Relaxed structures: I4/mcm Ta2B(101) on P63/mmc Lu(0001)

6 cells of Ta2B(101) on 12 of Lu(0001), with [1-3-1] along [5-4-10]; the film is strained by +1.4% and −3.8% in the plane and +0.9% along its normal. The learned potential PET-MAD placed the film on the substrate, for up to three pairs of terminations. DFT then relaxed up to 6 Å on each side of the interface, with the rest of the substrate held and the rest of the film rigid, and the same atoms of each slab alone.

The interface (42 B, 60 Lu and 84 Ta atoms), relaxed in r2SCAN+rVV10:
186
Lattice="-1.7499 9.0928 0 -13.9993 0 0 0 0 38.4" pbc="T T F"
Lu -12.252 1 6.882
Lu -8.753 1 6.882
Lu -5.253 1 6.882
Lu -1.753 1 6.882
Lu -14.002 4.031 6.882
Lu -10.502 4.031 6.882
Lu -7.003 4.031 6.882
Lu -3.503 4.031 6.882
Lu -12.252 7.061 6.882
Lu -8.753 7.061 6.882
Lu -5.253 7.061 6.882
Lu -1.753 7.061 6.882
Lu -14.002 2.021 9.508
Lu -10.502 2.021 9.508
Lu -7.002 2.021 9.508
Lu -3.502 2.021 9.508
Lu -12.252 5.052 9.508
Lu -8.752 5.052 9.508
Lu -5.252 5.052 9.508
Lu -1.752 5.052 9.508
Lu -14.002 8.083 9.508
Lu -10.502 8.083 9.508
Lu -7.002 8.083 9.508
Lu -3.502 8.083 9.508
Lu -12.249 1.01 12.222
Lu -8.75 1.01 12.222
Lu -5.25 1.01 12.222
Lu -1.75 1.01 12.222
Lu -13.999 4.041 12.222
Lu -10.499 4.041 12.222
Lu -7 4.041 12.222
Lu -3.5 4.041 12.222
Lu -12.249 7.072 12.222
Lu -8.75 7.072 12.222
Lu -5.25 7.072 12.222
Lu -1.75 7.072 12.222
Lu -12.191 4.986 14.642
Lu -14.088 2.003 14.701
Lu -1.775 5.16 14.73
Lu -5.293 5.188 14.833
Lu -10.612 1.996 14.939
Lu -6.983 2.01 14.922
Lu -10.393 8.036 14.912
Lu -13.851 7.926 15.005
Lu -8.861 5.024 15.125
Lu -3.497 2.194 15.211
Lu -6.977 8.081 15.31
Lu -3.328 8.21 15.553
Lu -13.958 4.079 16.976
Lu -12.912 0.901 17.488
Lu -11.67 6.162 17.49
Lu -8.882 0.762 17.639
Lu -6.668 4.301 17.575
Lu -3.203 5.148 17.666
Lu -5.407 1.231 17.987
Lu -8.904 6.961 18.146
Lu -1.889 2.045 18.259
Lu -10.896 3.087 18.279
Lu -14.485 7.015 18.304
Lu -5.149 7.464 18.325
Ta -13.409 3.506 19.829
Ta -11.875 8.073 19.842
Ta -2.632 8.088 19.846
Ta -8.613 3.544 19.897
Ta -4.154 3.465 19.928
Ta -7.279 8.109 20.045
B -9.942 1.429 20.26
B -13.157 5.973 20.312
B -3.861 5.955 20.308
Ta -12.413 0.743 20.377
Ta -7.713 0.769 20.417
B -0.64 1.394 20.397
Ta -1.653 5.226 20.375
Ta -10.925 5.307 20.382
Ta -6.289 5.329 20.404
Ta -3.125 0.7 20.487
B -5.301 1.388 20.508
B -8.499 5.952 20.48
Ta -11.135 2.914 21.667
Ta -6.495 2.918 21.739
Ta -1.843 2.886 21.707
Ta -14.369 7.44 21.677
Ta -5.019 7.429 21.738
Ta -9.701 7.453 21.737
B -13.597 2.17 21.845
B -12.13 6.737 21.838
B -2.789 6.704 21.826
B -8.908 2.187 21.86
B -4.263 2.172 21.933
B -7.467 6.702 21.947
Ta -10.093 0.135 22.322
Ta -13.299 4.666 22.317
Ta -5.426 0.116 22.445
Ta -0.749 0.099 22.355
Ta -8.641 4.654 22.386
Ta -3.965 4.671 22.36
Ta -12.357 0.837 23.553
Ta -7.715 0.835 23.581
Ta -3.011 0.825 23.589
Ta -10.917 5.378 23.565
Ta -6.234 5.371 23.592
Ta -1.56 5.38 23.553
B -12.152 3.261 23.917
B -2.817 3.261 23.938
B -15.345 7.807 23.934
B -10.705 7.808 23.934
B -7.482 3.258 23.954
B -6.007 7.802 23.978
Ta -9.862 2.646 24.183
Ta -5.19 2.646 24.205
Ta -0.518 2.647 24.178
Ta -13.064 7.194 24.169
Ta -8.407 7.189 24.205
Ta -3.717 7.184 24.199
Ta -10.002 0.25 25.459
Ta -5.336 0.25 25.459
Ta -0.669 0.25 25.459
Ta -13.211 4.796 25.459
Ta -8.544 4.796 25.459
Ta -3.878 4.796 25.459
B -10.896 4.197 25.769
B -6.229 4.197 25.769
B -1.563 4.197 25.769
B -14.104 8.744 25.769
B -9.438 8.744 25.769
B -4.771 8.744 25.769
Ta -12.191 2.091 26.073
Ta -7.525 2.091 26.073
Ta -2.858 2.091 26.073
Ta -10.733 6.637 26.073
Ta -6.066 6.637 26.073
Ta -1.4 6.637 26.073
Ta -14.459 2.665 27.351
Ta -9.793 2.665 27.351
Ta -5.126 2.665 27.351
Ta -13.001 7.212 27.351
Ta -8.335 7.212 27.351
Ta -3.668 7.212 27.351
B -11.166 0.508 27.517
B -6.499 0.508 27.517
B -1.833 0.508 27.517
B -14.374 5.054 27.517
B -9.708 5.054 27.517
B -5.041 5.054 27.517
Ta -13.476 0.012 27.97
Ta -8.81 0.012 27.97
Ta -4.143 0.012 27.97
Ta -12.018 4.558 27.97
Ta -7.351 4.558 27.97
Ta -2.685 4.558 27.97
Ta -12.006 2.119 29.158
Ta -7.339 2.119 29.158
Ta -2.673 2.119 29.158
Ta -15.214 6.666 29.158
Ta -10.547 6.666 29.158
Ta -5.881 6.666 29.158
B -14.293 1.645 29.65
B -9.626 1.645 29.65
B -4.96 1.645 29.65
B -12.834 6.191 29.65
B -8.168 6.191 29.65
B -3.502 6.191 29.65
Ta -14.287 4.048 29.818
Ta -9.62 4.048 29.818
Ta -4.954 4.048 29.818
Ta -12.828 8.594 29.818
Ta -8.162 8.594 29.818
Ta -3.495 8.594 29.818
Ta -13.409 0.054 31.113
Ta -8.742 0.054 31.113
Ta -4.076 0.054 31.113
B -13.268 2.366 31.14
B -8.602 2.366 31.14
B -3.935 2.366 31.14
Ta -11.951 4.601 31.113
Ta -7.284 4.601 31.113
Ta -2.618 4.601 31.113
B -11.81 6.913 31.14
B -7.143 6.913 31.14
B -2.477 6.913 31.14
Ta -10.916 1.918 31.614
Ta -6.249 1.918 31.614
Ta -1.583 1.918 31.614
Ta -14.124 6.465 31.614
Ta -9.457 6.465 31.614
Ta -4.791 6.465 31.614

The strained slab of I4/mcm Ta2B(101) alone (42 B and 84 Ta atoms), relaxed in r2SCAN+rVV10:
126
Lattice="-1.7499 9.0928 0 -13.9993 0 0 0 0 25.6" pbc="T T F"
Ta -13.387 3.464 6.954
Ta -8.721 3.464 6.954
Ta -4.054 3.464 6.954
Ta -11.929 8.011 6.954
Ta -7.262 8.011 6.954
Ta -2.596 8.011 6.954
B -9.888 1.413 7.435
B -5.221 1.413 7.435
B -0.555 1.413 7.435
B -13.096 5.96 7.435
B -8.429 5.96 7.435
B -3.763 5.96 7.434
Ta -12.364 0.778 7.482
Ta -7.698 0.778 7.482
Ta -3.031 0.778 7.482
Ta -10.906 5.325 7.482
Ta -6.239 5.324 7.482
Ta -1.573 5.325 7.482
Ta -11.126 2.897 8.729
Ta -6.46 2.897 8.729
Ta -1.793 2.897 8.729
Ta -14.335 7.444 8.729
Ta -9.668 7.444 8.728
Ta -5.002 7.443 8.729
B -13.556 2.153 8.937
B -8.89 2.152 8.937
B -4.223 2.153 8.937
B -12.098 6.699 8.937
B -7.432 6.699 8.937
B -2.765 6.699 8.937
Ta -10.063 0.079 9.383
Ta -5.396 0.079 9.383
Ta -0.73 0.079 9.383
Ta -13.271 4.626 9.383
Ta -8.604 4.626 9.382
Ta -3.938 4.626 9.382
Ta -12.321 0.816 10.601
Ta -7.654 0.816 10.601
Ta -2.988 0.816 10.601
Ta -10.862 5.362 10.601
Ta -6.196 5.362 10.601
Ta -1.53 5.362 10.601
B -12.109 3.239 10.976
B -7.443 3.239 10.976
B -2.776 3.239 10.976
B -15.317 7.785 10.976
B -10.651 7.785 10.976
B -5.984 7.785 10.976
Ta -14.49 2.623 11.224
Ta -9.823 2.623 11.224
Ta -5.157 2.623 11.224
Ta -13.031 7.169 11.224
Ta -8.365 7.169 11.224
Ta -3.699 7.169 11.224
Ta -9.971 0.228 12.49
Ta -5.304 0.228 12.49
Ta -0.638 0.228 12.49
Ta -13.179 4.775 12.49
Ta -8.513 4.775 12.49
Ta -3.846 4.775 12.49
B -10.865 4.176 12.8
B -6.198 4.176 12.8
B -1.532 4.176 12.8
B -14.073 8.722 12.8
B -9.406 8.722 12.8
B -4.74 8.722 12.8
Ta -12.16 2.07 13.103
Ta -7.493 2.07 13.103
Ta -2.827 2.07 13.103
Ta -10.702 6.616 13.103
Ta -6.035 6.616 13.103
Ta -1.369 6.616 13.103
Ta -14.428 2.644 14.381
Ta -9.762 2.644 14.381
Ta -5.095 2.644 14.381
Ta -12.97 7.19 14.381
Ta -8.303 7.19 14.381
Ta -3.637 7.19 14.381
B -11.134 0.486 14.548
B -6.468 0.486 14.548
B -1.802 0.486 14.548
B -14.343 5.033 14.548
B -9.676 5.033 14.548
B -5.01 5.033 14.548
Ta -11.987 4.537 15.001
Ta -7.32 4.537 15.001
Ta -2.654 4.537 15.001
Ta -15.195 9.083 15.001
Ta -10.528 9.083 15.001
Ta -5.862 9.083 15.001
Ta -11.975 2.098 16.189
Ta -7.308 2.098 16.189
Ta -2.642 2.098 16.189
Ta -15.183 6.644 16.189
Ta -10.516 6.644 16.189
Ta -5.85 6.644 16.189
B -14.261 1.624 16.681
B -9.595 1.624 16.681
B -4.928 1.624 16.681
B -12.803 6.17 16.681
B -8.137 6.17 16.681
B -3.47 6.17 16.681
Ta -14.255 4.027 16.849
Ta -9.589 4.027 16.849
Ta -4.922 4.027 16.849
Ta -12.797 8.573 16.849
Ta -8.13 8.573 16.849
Ta -3.464 8.573 16.849
Ta -13.378 0.033 18.144
Ta -8.711 0.033 18.144
Ta -4.045 0.033 18.144
Ta -11.919 4.579 18.144
Ta -7.253 4.579 18.144
Ta -2.586 4.579 18.144
B -13.237 2.345 18.171
B -8.57 2.345 18.171
B -3.904 2.345 18.171
B -11.778 6.891 18.171
B -7.112 6.891 18.171
B -2.446 6.891 18.171
Ta -10.884 1.897 18.645
Ta -6.218 1.897 18.645
Ta -1.551 1.897 18.645
Ta -14.092 6.443 18.645
Ta -9.426 6.443 18.645
Ta -4.76 6.443 18.645
